Relaxed structures from a DFT study of these cases:
- Pt (Fm-3m)
- pseudomorphic Pt on Ag(100)

They can include metastable forms and reference structures, such as a clean host or a free molecule. Learned potentials proposed many of the starting structures, and made any amorphous part.

Whole layers (Ag9Pt), relaxed in r2SCAN+rVV10 with the first 2 atoms held:
10
Lattice="2.8829 0 0 0 2.8829 0 0 0 38.3" pbc="T T F"
Ag 0 0 2
Ag 1.441 1.441 4.039
Ag 0 0 6.085
Ag 1.441 1.441 8.132
Ag 0 0 10.173
Ag 1.441 1.441 12.214
Ag 0 0 14.256
Ag 1.441 1.441 16.292
Ag 0 0 18.316
Pt 1.441 1.441 20.242

Whole layers (Ag9Pt), relaxed in PBEsol with the first 2 atoms held:
10
Lattice="2.8668 0 0 0 2.8668 0 0 0 38.0859" pbc="T T F"
Ag 0 0 1.989
Ag 1.433 1.433 4.016
Ag 0 0 6.052
Ag 1.433 1.433 8.088
Ag 0 0 10.12
Ag 1.433 1.433 12.152
Ag 0 0 14.183
Ag 1.434 1.434 16.208
Ag 0 0 18.224
Pt 1.434 1.434 20.141

Whole layers (Ag9Pt), relaxed in rev-vdW-DF2 with the first 2 atoms held:
10
Lattice="2.9051 0 0 0 2.9051 0 0 0 38.5961" pbc="T T F"
Ag 0 0 2.015
Ag 1.453 1.453 4.07
Ag 0 0 6.131
Ag 1.453 1.453 8.193
Ag 0 0 10.251
Ag 1.453 1.453 12.308
Ag 0 0 14.366
Ag 1.453 1.453 16.417
Ag 0 0 18.456
Pt 1.453 1.453 20.395

Whole layers (Ag9Pt), relaxed in RPBE with the first 2 atoms held:
10
Lattice="2.9775 0 0 0 2.9775 0 0 0 39.5578" pbc="T T F"
Ag 0 0 2.066
Ag 1.489 1.489 4.171
Ag 0 0 6.285
Ag 1.489 1.489 8.4
Ag 0 0 10.511
Ag 1.489 1.489 12.621
Ag 0 0 14.732
Ag 1.489 1.489 16.835
Ag 0 0 18.926
Pt 1.489 1.489 20.858

Whole layers (Ag9Pt2, net moment 0.7 μB), relaxed in r2SCAN+rVV10 with the first 2 atoms held:
11
Lattice="2.8829 0 0 0 2.8829 0 0 0 38.3" pbc="T T F"
Ag 0 0 2
Ag 1.441 1.441 4.039
Ag 0 0 6.088
Ag 1.441 1.441 8.136
Ag 2.882 2.882 10.181
Ag 1.441 1.441 12.225
Ag 2.882 2.882 14.269
Ag 1.441 1.441 16.308
Ag 2.882 2.882 18.338
Pt 1.44 1.44 20.311
Pt 2.882 2.882 22.113

Whole layers (Ag9Pt2), relaxed in PBEsol with the first 2 atoms held:
11
Lattice="2.8668 0 0 0 2.8668 0 0 0 38.0859" pbc="T T F"
Ag 0 0 1.989
Ag 1.433 1.433 4.016
Ag 0 0 6.05
Ag 1.433 1.433 8.083
Ag 0 0 10.115
Ag 1.433 1.433 12.145
Ag 2.866 2.866 14.175
Ag 1.433 1.433 16.202
Ag 2.866 2.866 18.221
Pt 1.433 1.433 20.19
Pt 2.866 2.866 21.989

Whole layers (Ag9Pt2), relaxed in rev-vdW-DF2 with the first 2 atoms held:
11
Lattice="2.9051 0 0 0 2.9051 0 0 0 38.5961" pbc="T T F"
Ag 0 0 2.015
Ag 1.453 1.453 4.07
Ag 0 0 6.132
Ag 1.453 1.453 8.195
Ag 0 0 10.256
Ag 1.452 1.452 12.315
Ag 0 0 14.374
Ag 1.452 1.452 16.43
Ag 0 0 18.475
Pt 1.452 1.452 20.458
Pt 0 0 22.269

Whole layers (Ag9Pt2, net moment 0.3 μB), relaxed in RPBE with the first 2 atoms held:
11
Lattice="2.9775 0 0 0 2.9775 0 0 0 39.5578" pbc="T T F"
Ag 0 0 2.066
Ag 1.489 1.489 4.171
Ag 0 0 6.286
Ag 1.489 1.489 8.402
Ag 0 0 10.517
Ag 1.489 1.489 12.629
Ag 0 0 14.741
Ag 1.489 1.489 16.85
Ag 0 0 18.951
Pt 1.489 1.489 20.945
Pt 0 0 22.709

Whole layers (Ag9Pt3, net moment 0.9 μB), relaxed in r2SCAN+rVV10 with the first 2 atoms held:
12
Lattice="2.8829 0 0 0 2.8829 0 0 0 38.3" pbc="T T F"
Ag 0 0 2
Ag 1.441 1.441 4.039
Ag 0 0 6.087
Ag 1.441 1.441 8.134
Ag 2.882 2.882 10.178
Ag 1.441 1.441 12.221
Ag 2.882 2.882 14.265
Ag 1.441 1.441 16.303
Ag 2.882 2.882 18.332
Pt 1.44 1.44 20.308
Pt 2.882 2.882 22.162
Pt 1.44 1.44 23.954

Whole layers (Ag9Pt3), relaxed in PBEsol with the first 2 atoms held:
12
Lattice="2.8668 0 0 0 2.8668 0 0 0 38.0859" pbc="T T F"
Ag 0 0 1.989
Ag 1.433 1.433 4.016
Ag 0 0 6.048
Ag 1.433 1.433 8.08
Ag 0 0 10.111
Ag 1.433 1.433 12.141
Ag 2.866 2.866 14.17
Ag 1.433 1.433 16.195
Ag 2.866 2.866 18.215
Pt 1.433 1.433 20.188
Pt 2.866 2.866 22.04
Pt 1.433 1.433 23.829

Whole layers (Ag9Pt3), relaxed in rev-vdW-DF2 with the first 2 atoms held:
12
Lattice="2.9051 0 0 0 2.9051 0 0 0 38.5961" pbc="T T F"
Ag 0 0 2.015
Ag 1.453 1.453 4.07
Ag 0 0 6.131
Ag 1.452 1.452 8.194
Ag 2.905 2.905 10.253
Ag 1.452 1.452 12.312
Ag 2.904 2.904 14.371
Ag 1.452 1.452 16.426
Ag 2.904 2.904 18.473
Pt 1.452 1.452 20.461
Pt 2.904 2.904 22.32
Pt 1.451 1.451 24.119

Whole layers (Ag9Pt3), relaxed in RPBE with the first 2 atoms held:
12
Lattice="2.9775 0 0 0 2.9775 0 0 0 39.5578" pbc="T T F"
Ag 0 0 2.066
Ag 1.489 1.489 4.171
Ag 0 0 6.284
Ag 1.489 1.489 8.399
Ag 0 0 10.511
Ag 1.489 1.489 12.621
Ag 0 0 14.733
Ag 1.489 1.489 16.839
Ag 0 0 18.942
Pt 1.489 1.489 20.94
Pt 0 0 22.764
Pt 1.489 1.489 24.521

Whole layers (Ag9Pt), relaxed in r2SCAN+rVV10 with the first 2 atoms held:
10
Lattice="2.8829 0 0 0 2.8829 0 0 0 38.3" pbc="T T F"
Ag 0 0 2
Ag 1.441 1.441 4.039
Ag 0 0 6.086
Ag 1.441 1.441 8.13
Ag 0 0 10.17
Ag 1.441 1.441 12.21
Ag 0 0 14.246
Ag 1.441 1.441 16.272
Pt 0 0 18.224
Ag 1.441 1.441 20.147

Whole layers (Ag9Pt), relaxed in PBEsol with the first 2 atoms held:
10
Lattice="2.8668 0 0 0 2.8668 0 0 0 38.0859" pbc="T T F"
Ag 0 0 1.989
Ag 1.433 1.433 4.016
Ag 0 0 6.048
Ag 1.433 1.433 8.08
Ag 0 0 10.107
Ag 1.433 1.433 12.135
Ag 0 0 14.161
Ag 1.434 1.434 16.178
Pt 0 0 18.125
Ag 1.434 1.434 20.036

Whole layers (Ag9Pt), relaxed in rev-vdW-DF2 with the first 2 atoms held:
10
Lattice="2.9051 0 0 0 2.9051 0 0 0 38.5961" pbc="T T F"
Ag 0 0 2.015
Ag 1.453 1.453 4.07
Ag 0 0 6.131
Ag 1.453 1.453 8.192
Ag 0 0 10.248
Ag 1.453 1.453 12.305
Ag 0 0 14.358
Ag 1.453 1.453 16.4
Pt 0 0 18.363
Ag 1.453 1.453 20.298

Whole layers (Ag9Pt), relaxed in RPBE with the first 2 atoms held:
10
Lattice="2.9775 0 0 0 2.9775 0 0 0 39.5578" pbc="T T F"
Ag 0 0 2.066
Ag 1.489 1.489 4.171
Ag 0 0 6.285
Ag 1.489 1.489 8.398
Ag 0 0 10.506
Ag 1.489 1.489 12.615
Ag 0 0 14.721
Ag 1.489 1.489 16.815
Pt 0 0 18.781
Ag 1.489 1.489 20.706
